Relaxed structures from a DFT study of the aqueous cleavage of the Si-N bond of Si(OH)2-NH in the ring Si(OH)2NH(SiH2NH)2 (a cluster model of silicon nitride) by OH⁻; 3 further explicit waters

They can include metastable forms and fragments. Learned potentials proposed many of the starting structures.

The reactants' complex (16 H, 3 N, 6 O and 3 Si atoms, charge -1, singlet), relaxed in B3LYP-D4 in a continuum of water:
28
pbc="F F F"
O 0.784 2.034 -2.566
Si 0.595 0.985 -1.273
O 1.203 -0.416 -1.728
N -1.07 0.873 -0.794
Si -1.747 1.47 0.669
N -0.594 1.175 1.947
Si 1.075 1.637 1.783
N 1.347 1.77 0.089
O -0.528 -2.177 -2.591
O 1.897 -2.009 0.214
O -0.379 -1.776 1.734
O -2.116 -2.565 -0.326
H 0.385 2.909 -2.455
H -0.025 -2.976 -2.807
H -1.627 0.172 -1.282
H -2.05 2.926 0.579
H -3.007 0.754 0.977
H -0.966 1.178 2.9
H 1.39 2.943 2.423
H 1.911 0.616 2.473
H 2.138 2.367 -0.161
H 0.163 -1.504 -2.282
H 1.665 -1.368 -0.54
H 2.66 -1.613 0.659
H -0.475 -0.804 1.841
H 0.468 -1.881 1.232
H -1.561 -2.446 -1.131
H -1.536 -2.276 0.415

The products' complex (16 H, 3 N, 6 O and 3 Si atoms, charge -1, singlet), relaxed in B3LYP-D4 in a continuum of water:
28
pbc="F F F"
O -3.215 -0.373 0.106
Si -1.552 -0.315 0.03
O -1.227 -1.857 -0.473
N -1.081 0.815 -1.202
Si 0.316 1.807 -1.3
N 1.755 0.824 -1.412
Si 1.934 -0.64 -2.317
N 1.427 -2.015 -1.373
O -0.852 0.085 1.406
O -1.329 -1.322 3.597
O 1.808 -0.042 1.55
O -1.398 2.445 2.468
H -3.651 0.415 0.461
H -0.294 -1.958 -0.807
H -1.622 0.763 -2.066
H 0.496 2.681 -0.117
H 0.148 2.663 -2.503
H 2.631 1.337 -1.283
H 3.361 -0.703 -2.725
H 1.075 -0.671 -3.526
H 1.412 -2.9 -1.885
H 0.808 -0.017 1.542
H -1.146 -0.814 2.751
H -0.687 -2.047 3.593
H 1.935 -2.164 -0.498
H 2.025 0.21 0.634
H -1.195 1.548 2.065
H -1.883 2.245 3.282

An intermediate (16 H, 3 N, 6 O and 3 Si atoms, charge -1, singlet), relaxed in B3LYP-D4 in a continuum of water:
28
pbc="F F F"
O 0.729 1.349 0.018
Si -0.587 0.355 0.753
O -1.674 1.587 0.32
N -0.037 -0.953 -0.333
Si 1.671 -1.225 -0.472
N 2.467 -0.945 1.043
Si 1.972 0.151 2.297
N 0.259 0.354 2.298
O -1.997 -0.583 1.328
O 0.134 2.116 -2.497
O -1.324 -0.316 -2.745
O -3.539 -0.956 -0.982
H 0.853 2.195 0.471
H -2.584 1.387 0.582
H -0.548 -1.824 -0.187
H 1.881 -2.654 -0.842
H 2.258 -0.423 -1.577
H 3.385 -1.38 1.159
H 2.681 1.456 2.175
H 2.387 -0.424 3.608
H -0.222 -0.112 3.066
H -2.896 -0.678 -1.666
H 0.946 2.022 -3.016
H 0.385 1.825 -1.574
H -0.815 -0.61 -1.942
H -0.982 0.596 -2.86
H -1.765 -1.438 1.714
H -3.037 -0.872 -0.137

An intermediate (16 H, 3 N, 6 O and 3 Si atoms, charge -1, singlet), relaxed in B3LYP-D4 in a continuum of water:
28
pbc="F F F"
O -0.505 -0.972 3.088
Si -0.416 -0.549 1.4
O -1.942 -1.164 1.003
N 1.005 -1.543 1.183
Si 2.286 -1.756 0.059
N 1.575 -1.905 -1.512
Si -0.068 -1.507 -1.796
N -0.389 -0.157 -0.693
O -0.311 1.081 1.659
O -0.623 2.933 -0.157
O 1.596 2.137 -1.225
O -2.766 1.785 -1.068
H -1.096 -0.396 3.592
H -2.365 -1.578 1.77
H 1.214 -2.022 2.061
H 3.269 -0.635 0.037
H 3.039 -2.974 0.46
H 2.191 -1.988 -2.321
H -0.237 -1.11 -3.214
H -1.041 -2.573 -1.475
H 0.307 0.581 -0.881
H -0.433 1.78 0.936
H 2.225 2.002 -0.501
H -0.689 3.811 0.244
H -3.318 1.578 -0.3
H 0.772 2.549 -0.79
H -1.303 0.287 -0.863
H -1.975 2.305 -0.692
